Relaxed structures from a DFT study of an As vacancy near the interface of Al2O3 on cation-terminated In0.5Ga0.5As(001)

They can include metastable forms and reference structures, such as a clean host or a free molecule. Learned potentials proposed many of the starting structures, and made any amorphous part.

A periodic cell (Al58As47Ga28H2In28O98, charge +1), relaxed in HSE06:
261
Lattice="11.849 0 0 0 11.7451 0 0.4268 0.5867 31.418" pbc="T T T"
In 0.571 0.14 0.061
In 6.498 5.742 0.074
O 7.879 10.624 0.135
Ga 2.678 3.334 0.215
In 11.412 6.644 0.271
In 6.12 0.025 0.471
Ga 2.977 9.165 0.871
Ga 8.895 9.259 0.863
As 4.408 4.748 1.535
As 7.616 1.897 1.554
As 10.238 4.746 1.639
As 1.707 1.702 1.832
As 1.548 7.492 1.831
As 10.57 10.732 1.843
As 7.439 7.627 1.969
As 4.491 10.597 2.085
Ga 9.337 0.743 2.862
In 0.092 3.302 3.082
In 5.925 3.274 3.105
Ga 3.147 6.127 3.183
Ga 8.854 6.092 3.236
Ga 3.047 0.361 3.365
In 0.138 9.15 3.351
In 6.15 9.322 3.748
As 1.76 4.618 4.624
As 4.55 1.712 4.725
As 10.382 1.871 4.71
As 7.541 4.611 4.695
As 10.341 7.547 4.656
As 4.383 7.628 4.732
As 1.763 10.533 4.801
In 6.14 11.592 5.835
In 11.93 0.255 6.118
In 0.125 6.046 6.131
In 5.944 6.081 6.14
Ga 3.087 3.135 6.158
Ga 8.89 3.164 6.185
Ga 3.043 9.002 6.272
Ga 9.182 8.707 6.444
As 7.55 1.507 7.469
As 1.674 1.702 7.615
As 4.401 4.607 7.638
As 10.329 4.607 7.605
As 4.462 10.51 7.605
As 10.327 10.513 7.595
As 1.645 7.529 7.661
As 7.53 7.487 7.705
In 6.01 3.047 9.002
Ga 3.062 0.225 9.063
Ga 8.93 0.208 9.082
In 11.923 3.151 9.106
Ga 8.984 6.032 9.126
Ga 3.039 6.07 9.108
In 11.907 9.011 9.117
In 5.972 9.054 9.151
As 4.41 1.68 10.548
As 10.332 1.651 10.548
As 7.583 4.555 10.514
As 1.665 10.509 10.525
As 1.649 4.647 10.566
As 4.414 7.511 10.576
As 10.327 7.525 10.577
As 7.609 10.488 10.58
In 6.04 0.257 12.035
Ga 3.031 3.177 11.989
Ga 8.982 3.156 12.006
In 6.046 6.057 12.049
Ga 2.998 8.992 11.971
Ga 8.954 8.986 12.038
In 11.939 6.099 12.098
In 11.932 11.947 12.06
As 4.388 10.465 13.355
As 1.645 1.773 13.469
As 7.617 1.763 13.495
As 4.41 4.604 13.48
As 10.348 4.593 13.529
As 10.316 10.439 13.487
As 7.633 7.524 13.554
As 1.657 7.611 13.552
Ga 3.069 11.983 14.754
Ga 3.056 6.086 14.93
In 5.986 9.095 14.884
Ga 8.989 11.99 14.887
In 5.965 3.159 15.015
In 11.929 3.186 15.093
Ga 9.016 6.027 15.059
In 11.809 8.97 15.072
As 1.599 10.683 16.217
As 4.498 1.444 16.34
As 7.45 10.727 16.296
As 4.499 7.533 16.374
As 10.365 1.559 16.477
As 7.633 4.522 16.522
As 1.76 4.682 16.479
As 10.385 7.407 16.668
Ga 2.907 9.036 17.412
Ga 8.762 9.085 17.493
Ga 3.075 2.896 17.641
In 6.42 6.43 17.799
In 0.424 0.494 18.009
Ga 8.868 2.794 17.995
O 1.53 7.994 18.154
In 6.092 0.375 18.286
In 0.511 6.18 18.302
O 7.379 8.148 18.385
O 1.619 2.123 18.59
O 7.843 1.48 18.925
O 4.34 3.335 18.946
H 9.65 3.684 19.002
O 2.844 10.006 19.082
O 8.769 10.147 19.103
O 3.381 6.024 19.514
O 4.359 0.705 19.602
Al 1.375 8.978 19.59
Al 7.24 9.292 19.748
O 5.755 10.262 19.661
O 0.736 4.628 19.761
Al 4.585 4.839 19.795
O 6.075 5.831 19.784
O 11.535 9.351 19.841
O 11.66 11.776 19.925
Al 1.174 2.963 20.079
Al 10.208 10.64 20.118
Al 4.061 10.792 20.142
O 11.821 6.97 20.46
Al 4.403 2.251 20.583
Al 8.035 1.485 20.75
O 11.493 2.507 20.832
O 6.301 2.221 20.898
O 2.296 8.328 20.95
Al 3.122 6.819 20.997
O 9.596 0.492 21.104
O 2.625 2.943 21.092
Al 0.485 5.525 21.243
O 7.219 8.213 21.187
Al 11.039 8.35 21.333
O 4.777 4.032 21.38
Al 6.223 6.717 21.35
O 9.617 9.535 21.392
O 8.6 3.105 21.493
Al 11.454 0.841 21.607
O 3.214 10.637 21.789
Al 10.325 3.294 21.949
Al 6.742 3.699 21.905
O 7.377 11.954 21.935
O 2.147 5.671 21.989
O 4.579 6.939 21.978
O 4.339 1.205 22.177
O 10.99 4.922 22.23
O 6.964 5.45 22.349
O 1.273 0.94 22.386
Al 3.099 4.096 22.438
O 9.928 7.4 22.465
Al 8.526 8.56 22.484
O 0.37 9.057 22.523
Al 2.186 9.264 22.462
Al 6.017 1.108 22.622
Al 9.016 11.512 22.802
Al 2.898 12.122 22.819
O 10.901 11.449 22.998
O 11.034 2.357 23.276
O 6.564 2.711 23.355
Al 10.316 6.043 23.485
O 1.638 3.763 23.612
O 2.915 8.119 23.627
O 8.589 9.975 23.648
O 4.185 4.779 23.694
Al 1.055 2.082 23.781
Al 3.836 6.582 23.793
O 7.631 7.707 23.829
Al 11.84 10.24 23.802
O 8.888 1.167 23.965
Al 7.319 6.002 24.03
O 1.823 10.346 24.055
O 8.986 5.199 24.245
O 6.213 0.488 24.394
O 2.827 1.298 24.36
O 11.78 6.38 24.444
Al 7.383 1.796 24.591
Al 1.214 5.128 24.723
O 5.298 6.835 24.737
Al 10.337 1.723 24.927
Al 2.431 8.995 25.086
Al 8.208 8.969 25.083
O 12.117 1.49 25.24
Al 5.061 4.708 25.244
O 6.823 4.821 25.244
O 2.655 5.965 25.246
O 11.059 9.594 25.238
O 6.39 9.58 25.4
O 9.503 7.606 25.547
Al 8.557 4.181 25.726
Al 11.43 7.8 25.696
O 10.262 3.399 25.821
Al 3.732 1.502 25.877
Al 5.426 8.191 25.882
Al 6.129 11.263 25.88
O 7.871 2.552 26.045
O 4.639 3.08 25.973
O 1.274 8.347 26.214
O 3.756 8.783 26.212
O 9.785 0.552 26.317
O 1.059 4.343 26.315
O 4.628 11.863 26.56
O 8.626 9.744 26.677
Al 10.317 10.549 26.69
Al 0.78 1.087 26.834
O 4.542 5.409 26.908
Al 2.64 5.145 27.011
O 2.432 1.52 27.121
Al 11.455 3.704 27.104
O 11.156 6.617 27.059
Al 9.392 6.706 27.053
O 6.58 7.52 27.097
O 12.133 11.217 27.065
O 6.996 12.092 27.24
O 8.714 5.112 27.254
Al 8.487 1.362 27.398
Al 2.636 8.13 27.591
Al 4.864 3.716 27.736
O 11.605 2.108 27.893
O 1.947 6.493 27.981
Al 7.652 8.901 28.017
Al 5.6 6.387 28.136
O 3.113 3.851 28.213
O 10.846 9.511 28.224
Al 12.136 6.261 28.444
O 4.187 7.606 28.427
O 6.08 9.762 28.437
Al 5.446 12.166 28.357
O 4.935 2.148 28.48
O 8.69 2.756 28.543
O 6.241 4.688 28.5
O 8.88 7.527 28.462
Al 0.418 10.432 28.599
Al 3.111 1.994 28.746
Al 7.978 4.316 28.72
O 11.775 4.548 28.695
O 2.007 9.562 28.696
O 9.284 12.157 28.879
O 3.741 11.947 29.156
Al 10.69 1.382 29.259
Al 5.228 8.616 29.423
Al 9.999 8.528 29.454
O 8.464 9.58 29.494
O 11.485 7.26 29.679
O 11.842 11.77 29.744
O 6.204 7.173 29.776
Al 3.071 10.511 29.772
Al 8.101 11.232 29.782
O 1.754 2.169 29.923
O 6.531 12.071 29.851
Al 0.667 3.574 30.008
O 8.316 4.867 30.435
O 10.914 2.714 30.549
O 4.226 9.419 30.596
H 4.17 3.282 30.688
O 1.502 4.668 31.086
O 10.368 8.769 31.217
O 2.217 10.809 31.283
Ga 9.518 3.79 31.414

A periodic cell (Al58As47Ga28H2In28O98, charge -1), relaxed in HSE06:
261
Lattice="11.849 0 0 0 11.7451 0 0.4268 0.5867 31.418" pbc="T T T"
Ga 9.071 3.163 0.042
In 6.521 5.716 0.064
In 0.491 0.091 0.194
Ga 2.701 3.309 0.246
O 7.905 10.617 0.158
In 11.4 6.68 0.309
In 6.143 0.015 0.542
Ga 8.96 9.295 0.929
Ga 3.051 9.192 0.96
As 4.375 4.798 1.494
As 7.613 1.896 1.601
As 10.295 4.695 1.62
As 1.538 7.539 1.85
As 1.764 1.655 1.862
As 7.512 7.519 1.865
As 10.404 10.859 2.078
As 4.664 10.483 2.253
In 5.889 3.311 3.045
In 0.106 3.239 3.095
Ga 8.915 6.033 3.201
Ga 3.116 6.13 3.18
Ga 3.116 0.291 3.399
Ga 8.796 0.552 3.395
In 0.065 9.17 3.359
In 6.435 8.99 3.885
As 1.745 4.626 4.613
As 10.313 7.521 4.64
As 4.565 1.754 4.71
As 10.37 1.923 4.706
As 7.539 4.612 4.679
As 4.366 7.595 4.732
As 1.727 10.543 4.81
In 6.724 0.268 5.397
Ga 8.69 8.837 5.978
In 11.849 0.269 6.113
Ga 3.067 3.142 6.137
In 0.15 6.12 6.104
Ga 8.979 3.262 6.206
In 5.924 6.051 6.152
Ga 3.133 9.11 6.254
As 10.153 10.444 7.412
As 4.679 10.695 7.358
As 7.611 1.661 7.524
As 1.667 1.685 7.587
As 4.36 4.607 7.646
As 10.387 4.702 7.628
As 1.686 7.613 7.619
As 7.515 7.493 7.667
Ga 3.152 0.199 8.924
Ga 8.96 0.205 8.996
In 5.999 3.108 9.017
In 5.947 9.122 9.002
In 11.822 9.065 8.965
In 11.945 3.163 9.073
Ga 3.025 6.124 9.078
Ga 8.986 6.106 9.09
As 1.66 10.522 10.405
As 4.401 1.683 10.516
As 10.34 1.662 10.512
As 7.6 4.611 10.506
As 1.655 4.674 10.549
As 4.427 7.578 10.518
As 7.601 10.503 10.518
As 10.335 7.585 10.552
Ga 2.974 9.024 11.893
In 6.047 0.267 11.979
Ga 3.039 3.192 11.952
Ga 8.984 3.171 11.965
In 6.045 6.117 12.001
Ga 8.947 9.033 11.992
In 11.969 11.964 11.981
In 11.933 6.132 12.052
As 4.375 10.485 13.315
As 1.652 1.786 13.447
As 4.419 4.637 13.447
As 10.331 10.477 13.449
As 7.618 1.774 13.467
As 10.348 4.618 13.504
As 1.66 7.634 13.521
As 7.638 7.561 13.537
Ga 3.073 11.996 14.732
In 5.972 9.117 14.849
Ga 3.055 6.105 14.899
Ga 8.995 12.008 14.859
In 5.969 3.18 14.973
Ga 9.011 6.046 15.03
In 11.807 8.991 15.029
In 11.93 3.203 15.054
As 1.598 10.694 16.21
As 4.501 1.468 16.325
As 7.452 10.736 16.281
As 4.495 7.553 16.361
As 10.363 1.583 16.464
As 7.629 4.535 16.51
As 1.762 4.692 16.463
As 10.387 7.425 16.649
Ga 2.898 9.044 17.407
Ga 8.755 9.091 17.482
Ga 3.073 2.908 17.633
In 6.407 6.437 17.789
In 0.415 0.51 17.992
Ga 8.863 2.808 17.985
O 1.534 7.991 18.168
In 6.093 0.384 18.263
In 0.501 6.181 18.283
O 7.381 8.147 18.387
O 1.621 2.129 18.594
O 7.845 1.487 18.925
O 4.335 3.336 18.955
H 9.636 3.69 19.008
O 2.847 10.004 19.092
O 8.773 10.143 19.106
O 3.384 6.023 19.529
O 4.366 0.702 19.608
Al 1.383 8.976 19.601
O 5.755 10.253 19.673
O 0.73 4.63 19.762
Al 4.588 4.838 19.803
O 6.076 5.833 19.788
Al 7.242 9.288 19.75
O 11.546 9.355 19.864
O 11.657 11.781 19.916
Al 1.176 2.966 20.082
Al 10.211 10.636 20.119
Al 4.067 10.789 20.147
O 11.815 6.97 20.471
Al 4.406 2.25 20.585
Al 8.038 1.483 20.748
O 11.5 2.505 20.85
O 6.305 2.221 20.901
Al 3.122 6.814 21.011
O 2.298 8.326 20.966
O 9.599 0.487 21.106
O 2.624 2.941 21.101
Al 0.479 5.523 21.246
O 7.222 8.206 21.192
Al 11.043 8.348 21.348
O 4.778 4.029 21.388
Al 6.222 6.712 21.358
O 9.616 9.529 21.396
O 8.606 3.098 21.504
Al 11.461 0.83 21.604
O 3.216 10.635 21.803
Al 6.744 3.692 21.915
O 7.381 11.948 21.933
Al 10.329 3.287 21.969
O 2.141 5.664 21.996
O 4.579 6.934 21.99
O 4.343 1.204 22.182
O 10.988 4.919 22.241
O 1.274 0.935 22.396
O 6.964 5.444 22.357
Al 3.094 4.092 22.452
O 9.931 7.397 22.48
Al 8.526 8.552 22.492
O 0.371 9.048 22.541
Al 2.187 9.262 22.481
Al 6.021 1.097 22.628
Al 9.022 11.5 22.802
Al 2.902 12.125 22.828
O 10.908 11.435 22.991
O 11.036 2.357 23.299
O 6.569 2.697 23.359
Al 10.314 6.039 23.505
O 1.635 3.755 23.626
O 2.913 8.114 23.644
O 4.182 4.773 23.708
O 8.588 9.965 23.654
Al 1.052 2.071 23.8
Al 3.829 6.574 23.817
O 7.633 7.695 23.836
Al 11.838 10.232 23.819
O 8.898 1.151 23.964
Al 7.315 5.993 24.045
O 1.82 10.335 24.074
O 8.983 5.187 24.256
O 6.223 0.47 24.394
O 2.828 1.296 24.371
O 11.777 6.37 24.465
Al 7.393 1.776 24.591
Al 1.208 5.116 24.746
O 5.294 6.834 24.75
Al 10.333 1.714 24.953
Al 2.425 8.984 25.11
Al 8.203 8.96 25.095
O 12.115 1.458 25.252
Al 5.053 4.699 25.267
O 6.817 4.811 25.253
O 2.647 5.96 25.257
O 11.056 9.588 25.253
O 6.382 9.571 25.4
O 9.502 7.593 25.564
Al 8.557 4.17 25.747
Al 11.424 7.79 25.728
O 10.269 3.392 25.842
Al 3.728 1.494 25.901
Al 5.418 8.187 25.904
Al 6.124 11.254 25.892
O 7.883 2.536 26.034
O 4.635 3.072 25.986
O 1.266 8.344 26.24
O 3.746 8.771 26.234
O 9.777 0.535 26.325
O 1.058 4.325 26.331
O 4.618 11.845 26.553
O 8.617 9.735 26.683
Al 10.312 10.538 26.714
Al 0.779 1.068 26.855
O 4.529 5.404 26.922
Al 2.632 5.134 27.042
O 2.427 1.509 27.136
Al 11.458 3.684 27.137
O 11.151 6.6 27.083
Al 9.387 6.699 27.08
O 6.572 7.511 27.103
O 12.131 11.202 27.103
O 6.99 12.082 27.248
O 8.701 5.109 27.267
Al 8.481 1.348 27.42
Al 2.626 8.127 27.632
Al 4.853 3.699 27.762
O 11.589 2.076 27.903
O 1.93 6.486 28.001
Al 7.637 8.899 28.035
O 3.108 3.837 28.228
Al 5.591 6.388 28.159
O 10.84 9.492 28.226
O 6.052 9.755 28.426
Al 5.449 12.133 28.396
O 4.924 2.119 28.479
O 8.626 2.746 28.531
O 6.223 4.684 28.512
Al 12.12 6.241 28.485
O 8.87 7.529 28.477
O 4.173 7.602 28.452
Al 0.409 10.407 28.638
Al 7.959 4.308 28.742
O 11.782 4.521 28.718
Al 3.101 1.965 28.784
O 1.999 9.549 28.754
O 9.294 12.156 28.896
O 3.736 11.917 29.164
Al 10.727 1.336 29.303
Al 5.218 8.619 29.448
Al 9.988 8.535 29.48
O 8.452 9.589 29.491
O 11.45 7.243 29.703
O 6.209 7.179 29.767
Al 3.058 10.511 29.847
Al 8.113 11.238 29.827
O 11.842 11.719 29.805
O 1.725 2.118 29.927
O 6.53 12.048 29.887
Al 0.667 3.536 30.048
O 8.323 4.85 30.432
O 10.909 2.68 30.557
O 4.235 9.423 30.635
H 4.152 3.228 30.684
O 1.525 4.63 31.094
O 10.428 8.857 31.208
O 2.264 10.843 31.377

A periodic cell (Al58As47Ga28H2In28O98, net moment 1 μB), relaxed in HSE06:
261
Lattice="11.849 0 0 0 11.7451 0 0.4268 0.5867 31.418" pbc="T T T"
In 0.527 0.144 0.037
Ga 9.135 3.196 0.027
In 6.634 5.711 0.043
O 7.884 10.613 0.131
Ga 2.685 3.387 0.273
In 11.404 6.646 0.299
In 6.126 0.018 0.472
Ga 2.978 9.19 0.883
Ga 8.88 9.243 0.9
As 4.366 4.851 1.528
As 7.59 1.921 1.561
As 10.229 4.755 1.671
As 1.675 1.703 1.822
As 1.525 7.531 1.849
As 10.539 10.758 1.853
As 7.365 7.654 1.984
As 4.502 10.609 2.114
Ga 9.278 0.746 2.891
In 0.084 3.305 3.1
In 5.855 3.33 3.072
Ga 8.804 6.126 3.224
Ga 3.111 6.153 3.208
Ga 3.034 0.389 3.358
In 0.112 9.188 3.359
In 6.248 9.373 3.782
As 4.519 1.76 4.731
As 10.343 1.892 4.723
As 7.499 4.634 4.687
As 1.71 4.655 4.658
As 10.304 7.582 4.658
As 4.375 7.699 4.713
As 1.743 10.567 4.809
In 6.164 11.663 5.831
In 11.905 0.287 6.119
In 5.905 6.125 6.115
In 11.93 6.092 6.141
Ga 3.051 3.175 6.156
Ga 8.856 3.205 6.184
Ga 3.038 9.043 6.272
Ga 9.134 8.758 6.425
As 7.525 1.574 7.506
As 1.648 1.734 7.625
As 4.375 4.648 7.639
As 10.293 4.647 7.616
As 10.298 10.548 7.601
As 4.446 10.575 7.601
As 7.497 7.521 7.701
As 1.624 7.571 7.663
In 5.983 3.105 9.013
Ga 3.038 0.255 9.063
Ga 8.908 0.251 9.084
In 11.896 3.188 9.1
Ga 3.014 6.108 9.102
Ga 8.951 6.074 9.125
In 11.884 9.05 9.113
In 5.942 9.099 9.132
As 7.562 4.6 10.533
As 1.642 10.54 10.537
As 4.388 1.715 10.553
As 10.315 1.687 10.558
As 1.629 4.677 10.568
As 4.395 7.549 10.574
As 10.306 7.56 10.581
As 7.589 10.516 10.58
In 6.022 0.288 12.027
Ga 3.012 3.206 11.988
Ga 8.964 3.19 12.008
Ga 2.98 9.021 11.969
Ga 8.935 9.019 12.037
In 11.912 0.235 12.062
In 6.024 6.1 12.052
In 11.919 6.129 12.092
As 4.375 10.491 13.357
As 1.633 1.798 13.476
As 7.604 1.787 13.498
As 4.394 4.633 13.482
As 10.337 4.62 13.536
As 10.3 10.467 13.495
As 1.643 7.633 13.555
As 7.621 7.554 13.564
Ga 3.057 12.006 14.755
Ga 3.042 6.108 14.931
In 5.973 9.123 14.884
Ga 8.977 12.018 14.892
In 5.953 3.184 15.007
In 11.92 3.211 15.093
Ga 9.003 6.049 15.061
In 11.797 8.993 15.068
As 1.59 10.699 16.223
As 4.498 1.46 16.336
As 7.449 10.74 16.305
As 4.493 7.553 16.373
As 10.361 1.581 16.485
As 7.623 4.538 16.524
As 1.756 4.697 16.486
As 10.382 7.422 16.671
Ga 2.9 9.05 17.411
Ga 8.762 9.096 17.498
Ga 3.076 2.906 17.637
In 6.41 6.446 17.798
In 0.414 0.505 18.017
Ga 8.864 2.814 17.999
O 1.533 7.999 18.16
In 6.097 0.383 18.28
In 0.504 6.189 18.305
O 7.381 8.156 18.39
O 1.626 2.126 18.588
O 7.853 1.485 18.926
O 4.346 3.334 18.947
H 9.636 3.711 19.007
O 2.848 10.009 19.089
O 8.777 10.149 19.115
O 3.395 6.024 19.519
O 4.366 0.701 19.598
Al 1.384 8.98 19.598
O 5.759 10.258 19.671
O 0.75 4.629 19.761
Al 4.597 4.836 19.796
O 6.085 5.831 19.785
Al 7.246 9.294 19.757
O 11.543 9.348 19.851
O 11.668 11.774 19.936
Al 1.183 2.962 20.077
Al 10.219 10.639 20.129
Al 4.071 10.789 20.145
O 11.825 6.964 20.464
Al 4.411 2.247 20.58
Al 8.046 1.476 20.75
O 11.499 2.504 20.818
O 6.311 2.211 20.897
Al 3.134 6.814 21.003
O 2.304 8.321 20.955
O 9.606 0.487 21.113
O 2.634 2.937 21.092
Al 0.497 5.519 21.245
O 7.23 8.207 21.19
Al 11.049 8.344 21.34
O 4.789 4.023 21.378
Al 6.234 6.711 21.354
O 9.625 9.531 21.402
O 8.609 3.097 21.492
Al 11.459 0.847 21.628
O 3.228 10.623 21.794
Al 10.336 3.287 21.942
Al 6.752 3.687 21.907
O 7.384 11.934 21.923
O 2.158 5.663 21.991
O 4.591 6.932 21.984
O 4.35 1.194 22.168
O 11.004 4.911 22.231
O 6.973 5.438 22.344
O 1.289 0.926 22.381
Al 3.108 4.087 22.44
O 9.94 7.391 22.467
Al 8.535 8.549 22.49
O 0.379 9.047 22.528
Al 2.195 9.254 22.471
Al 6.028 1.092 22.614
Al 9.021 11.493 22.804
Al 2.913 12.111 22.814
O 10.906 11.433 23.011
O 11.053 2.315 23.244
O 6.572 2.693 23.353
Al 10.331 6.036 23.49
O 1.648 3.749 23.611
O 2.924 8.104 23.631
O 4.198 4.766 23.694
O 8.591 9.959 23.657
Al 1.083 2.061 23.785
Al 3.847 6.568 23.805
O 7.642 7.685 23.826
Al 11.847 10.224 23.814
O 8.888 1.161 23.951
Al 7.336 5.982 24.027
O 1.832 10.331 24.06
O 9 5.172 24.22
O 6.22 0.463 24.378
O 2.842 1.291 24.351
O 11.799 6.361 24.445
Al 7.383 1.775 24.595
Al 1.231 5.109 24.733
O 5.308 6.813 24.749
Al 10.357 1.685 24.903
Al 8.214 8.941 25.091
Al 2.442 8.982 25.094
O 12.133 1.45 25.226
Al 5.078 4.694 25.247
O 6.844 4.794 25.232
O 11.067 9.562 25.241
O 2.675 5.944 25.255
O 6.393 9.549 25.396
O 9.517 7.566 25.54
Al 8.586 4.147 25.696
Al 11.447 7.776 25.704
O 10.288 3.366 25.774
Al 3.738 1.486 25.877
Al 5.431 8.165 25.906
Al 6.119 11.232 25.859
O 4.661 3.056 25.96
O 7.883 2.525 26.052
O 1.287 8.324 26.213
O 3.764 8.773 26.215
O 9.795 0.502 26.275
O 1.074 4.32 26.314
O 4.621 11.832 26.536
O 8.634 9.703 26.684
Al 10.327 10.511 26.704
Al 0.781 1.062 26.836
O 4.571 5.381 26.918
Al 2.657 5.125 27.027
O 2.436 1.504 27.112
Al 11.457 3.685 27.092
O 11.177 6.601 27.067
Al 9.414 6.674 27.054
O 6.609 7.483 27.086
O 12.135 11.19 27.067
O 8.776 5.058 27.227
O 6.991 12.061 27.207
Al 8.509 1.278 27.358
Al 2.639 8.115 27.602
Al 4.898 3.681 27.729
O 11.6 2.088 27.865
O 1.952 6.473 27.989
Al 7.655 8.854 28.027
Al 5.646 6.343 28.142
O 3.145 3.826 28.205
O 10.848 9.486 28.238
O 6.323 4.617 28.448
O 4.199 7.581 28.406
O 6.08 9.721 28.434
Al 5.45 12.125 28.352
O 4.948 2.11 28.464
O 8.876 2.671 28.497
Al 12.142 6.238 28.466
O 8.895 7.488 28.461
Al 0.398 10.441 28.625
Al 3.121 1.973 28.744
Al 8.07 4.22 28.68
O 11.786 4.521 28.686
O 1.993 9.55 28.702
O 9.269 12.067 28.829
O 3.748 11.916 29.136
Al 10.586 1.442 29.213
Al 5.226 8.575 29.432
Al 10.001 8.498 29.473
O 8.449 9.525 29.51
O 11.48 7.235 29.697
O 11.789 11.798 29.727
O 6.205 7.123 29.755
Al 3.068 10.492 29.773
Al 8.098 11.182 29.787
O 6.54 12.045 29.838
O 1.761 2.151 29.902
Al 0.681 3.554 30.011
O 8.43 4.762 30.345
O 10.929 2.7 30.558
O 4.218 9.396 30.596
H 4.148 3.295 30.728
O 1.498 4.667 31.076
O 10.367 8.77 31.232
O 2.214 10.823 31.273
